Relaxed structures: P-3m1 MgBr2(0001) on P-4m2 HgCdTe2(112) [zincblende (110)]

10 cells of MgBr2(0001) on 2 of HgCdTe2(112), with [1-100] along [1-10]; the film is strained by −1.6% and −3.3% in the plane and +2.1% along its normal. The learned potential PET-MAD placed the film on the substrate, for up to three pairs of terminations. DFT then relaxed up to 6 Å on each side of the interface, with the rest of the substrate held and the rest of the film rigid, and the same atoms of each slab alone.

The interface (60 Br, 20 Cd, 20 Hg, 30 Mg and 40 Te atoms), relaxed in r2SCAN+rVV10:
170
Lattice="6.518 0 0 0 18.4883 0 0 0 53.76" pbc="T T F"
Te 4.724 2.278 6.715
Te 4.772 6.883 6.67
Te 4.724 11.522 6.715
Te 4.772 16.128 6.67
Cd 6.079 4.57 7.515
Hg 6.069 9.223 7.489
Cd 6.079 13.814 7.515
Hg 6.069 18.468 7.489
Hg 3.407 6.884 9.11
Hg 3.407 16.128 9.11
Cd 3.315 2.249 9.154
Cd 3.315 11.493 9.154
Te 1.703 4.575 9.267
Te 1.679 9.176 9.265
Te 1.703 13.819 9.267
Te 1.679 18.42 9.265
Te 4.888 2.227 11.532
Hg 0 4.543 11.537
Te 4.888 6.859 11.542
Cd 0 9.165 11.537
Te 4.888 11.471 11.532
Hg 0 13.787 11.537
Te 4.888 16.103 11.542
Cd 0 18.409 11.537
Hg 3.259 2.245 13.848
Cd 3.259 6.867 13.848
Te 1.629 9.173 13.843
Hg 3.259 11.489 13.848
Cd 3.259 16.111 13.848
Te 1.629 18.418 13.843
Te 1.629 4.561 13.853
Te 1.629 13.805 13.853
Te 4.888 2.263 16.164
Cd 0 4.569 16.159
Te 4.888 6.876 16.154
Hg 0 9.192 16.159
Te 4.888 11.508 16.164
Cd 0 13.814 16.159
Te 4.888 16.12 16.154
Hg 0 18.436 16.159
Cd 3.259 2.272 18.47
Te 1.629 4.578 18.465
Hg 3.259 6.894 18.47
Te 1.629 9.21 18.475
Cd 3.259 11.516 18.47
Te 1.629 13.822 18.465
Hg 3.259 16.138 18.47
Te 1.629 18.454 18.475
Te 4.888 2.28 20.776
Hg 0 4.596 20.781
Te 4.888 6.912 20.786
Cd 0 9.218 20.781
Te 4.888 11.524 20.776
Hg 0 13.84 20.781
Te 4.888 16.156 20.786
Cd 0 18.462 20.781
Hg 3.259 2.298 23.092
Te 1.629 4.614 23.097
Cd 3.259 6.92 23.092
Te 1.629 9.226 23.087
Hg 3.259 11.542 23.092
Te 1.629 13.858 23.097
Cd 3.259 16.164 23.092
Te 1.629 18.47 23.087
Te 4.96 16.168 25.344
Te 4.967 2.273 25.352
Te 4.949 6.92 25.351
Te 4.958 11.515 25.354
Cd 0.06 4.6 25.473
Hg 0.14 9.213 25.511
Cd 0.056 13.843 25.469
Hg 0.152 18.462 25.524
Cd 2.846 2.292 27.119
Hg 2.816 6.896 27.122
Cd 2.829 11.514 27.111
Hg 2.83 16.112 27.115
Te 1.494 4.586 27.881
Te 1.509 9.212 27.929
Te 1.493 13.815 27.876
Te 1.564 18.453 27.919
Br 3.186 1.792 31.308
Br 6.446 3.624 31.324
Br 3.221 5.491 31.309
Br 6.476 7.328 31.287
Br 3.241 9.184 31.313
Br 6.475 11.042 31.288
Br 3.219 12.878 31.31
Br 6.445 14.746 31.327
Br 3.185 16.579 31.309
Br 6.425 18.429 31.352
Mg 1.04 5.488 32.829
Mg 4.317 7.332 32.847
Mg 1.05 9.184 32.816
Mg 4.315 11.037 32.849
Mg 1.037 12.883 32.831
Mg 1.016 1.791 32.859
Mg 4.292 3.638 32.855
Mg 4.291 14.735 32.855
Mg 1.017 16.58 32.86
Mg 4.275 18.428 32.864
Br 5.367 1.792 34.4
Br 2.123 3.643 34.376
Br 5.397 5.489 34.381
Br 2.136 7.338 34.362
Br 5.411 9.184 34.37
Br 2.134 11.031 34.362
Br 5.394 12.881 34.382
Br 2.123 14.727 34.378
Br 5.368 16.579 34.402
Br 2.113 18.43 34.388
Br 3.235 1.79 37.67
Br 6.494 3.639 37.67
Br 3.235 5.487 37.67
Br 6.494 7.336 37.67
Br 3.235 9.185 37.67
Br 6.494 11.034 37.67
Br 3.235 12.883 37.67
Br 6.494 14.732 37.67
Br 3.235 16.58 37.67
Br 6.494 18.429 37.67
Mg 1.066 1.791 39.201
Mg 4.325 3.639 39.201
Mg 1.066 5.488 39.201
Mg 4.325 7.337 39.201
Mg 1.066 9.186 39.201
Mg 4.325 11.035 39.201
Mg 1.066 12.883 39.201
Mg 4.325 14.732 39.201
Mg 1.066 16.581 39.201
Mg 4.325 18.43 39.201
Br 5.415 1.79 40.732
Br 2.156 3.638 40.732
Br 5.415 5.487 40.732
Br 2.156 7.336 40.732
Br 5.415 9.185 40.732
Br 2.156 11.034 40.732
Br 5.415 12.883 40.732
Br 2.156 14.731 40.732
Br 5.415 16.58 40.732
Br 2.156 18.429 40.732
Br 3.247 1.786 44.038
Br 6.506 3.634 44.038
Br 3.247 5.483 44.038
Br 6.506 7.332 44.038
Br 3.247 9.181 44.038
Br 6.506 11.03 44.038
Br 3.247 12.879 44.038
Br 6.506 14.727 44.038
Br 3.247 16.576 44.038
Br 6.506 18.425 44.038
Mg 1.077 1.787 45.569
Mg 4.337 3.635 45.569
Mg 1.077 5.484 45.569
Mg 4.337 7.333 45.569
Mg 1.077 9.182 45.569
Mg 4.337 11.031 45.569
Mg 1.077 12.88 45.569
Mg 4.337 14.728 45.569
Mg 1.077 16.577 45.569
Mg 4.337 18.426 45.569
Br 5.43 1.786 47.108
Br 2.171 3.635 47.108
Br 5.43 5.484 47.108
Br 2.171 7.333 47.108
Br 5.43 9.182 47.108
Br 2.171 11.03 47.108
Br 5.43 12.879 47.108
Br 2.171 14.728 47.108
Br 5.43 16.577 47.108
Br 2.171 18.426 47.108

The strained slab of P-3m1 MgBr2(0001) alone (60 Br and 30 Mg atoms), relaxed in r2SCAN+rVV10:
90
Lattice="6.518 0 0 0 18.4883 0 0 0 30.24" pbc="T T F"
Br 3.211 1.788 7.221
Br 6.47 3.637 7.221
Br 3.211 5.484 7.22
Br 6.468 7.333 7.221
Br 3.209 9.182 7.221
Br 6.468 11.033 7.221
Br 3.209 12.882 7.221
Br 6.468 14.731 7.222
Br 3.211 16.578 7.22
Br 6.468 18.428 7.22
Mg 1.042 1.79 8.757
Mg 4.301 3.638 8.757
Mg 1.042 5.488 8.758
Mg 4.3 7.337 8.757
Mg 1.039 9.186 8.759
Mg 4.299 11.035 8.757
Mg 1.041 12.884 8.758
Mg 4.3 14.733 8.759
Mg 1.042 16.583 8.757
Mg 4.301 18.43 8.757
Br 5.395 1.788 10.287
Br 2.136 3.636 10.287
Br 5.394 5.485 10.287
Br 2.135 7.336 10.287
Br 5.392 9.184 10.288
Br 2.134 11.033 10.287
Br 5.393 12.881 10.287
Br 2.134 14.732 10.288
Br 5.395 16.58 10.289
Br 2.136 18.43 10.287
Br 3.237 1.79 13.583
Br 6.496 3.639 13.583
Br 3.237 5.488 13.583
Br 6.496 7.337 13.583
Br 3.237 9.185 13.583
Br 6.496 11.034 13.583
Br 3.237 12.883 13.583
Br 6.496 14.732 13.583
Br 3.237 16.581 13.583
Br 6.496 18.43 13.583
Mg 1.069 1.791 15.114
Mg 4.328 3.64 15.114
Mg 1.069 5.489 15.114
Mg 4.328 7.337 15.114
Mg 1.069 9.186 15.114
Mg 4.328 11.035 15.114
Mg 1.069 12.884 15.114
Mg 4.328 14.733 15.114
Mg 1.069 16.581 15.114
Mg 4.328 18.43 15.114
Br 5.417 1.79 16.645
Br 2.159 3.639 16.645
Br 5.417 5.487 16.645
Br 2.159 7.336 16.645
Br 5.417 9.185 16.645
Br 2.159 11.034 16.645
Br 5.417 12.883 16.645
Br 2.159 14.732 16.645
Br 5.417 16.581 16.645
Br 2.159 18.429 16.645
Br 3.249 1.786 19.951
Br 6.508 3.635 19.951
Br 3.249 5.484 19.951
Br 6.508 7.332 19.951
Br 3.249 9.181 19.951
Br 6.508 11.03 19.951
Br 3.249 12.879 19.951
Br 6.508 14.728 19.951
Br 3.249 16.576 19.951
Br 6.508 18.425 19.951
Mg 1.08 1.787 21.482
Mg 4.339 3.636 21.482
Mg 1.08 5.485 21.482
Mg 4.339 7.333 21.482
Mg 1.08 9.182 21.482
Mg 4.339 11.031 21.482
Mg 1.08 12.88 21.482
Mg 4.339 14.729 21.482
Mg 1.08 16.578 21.482
Mg 4.339 18.426 21.482
Br 5.433 1.787 23.02
Br 2.174 3.635 23.02
Br 5.433 5.484 23.02
Br 2.174 7.333 23.02
Br 5.433 9.182 23.02
Br 2.174 11.031 23.02
Br 5.433 12.88 23.02
Br 2.174 14.729 23.02
Br 5.433 16.577 23.02
Br 2.174 18.426 23.02
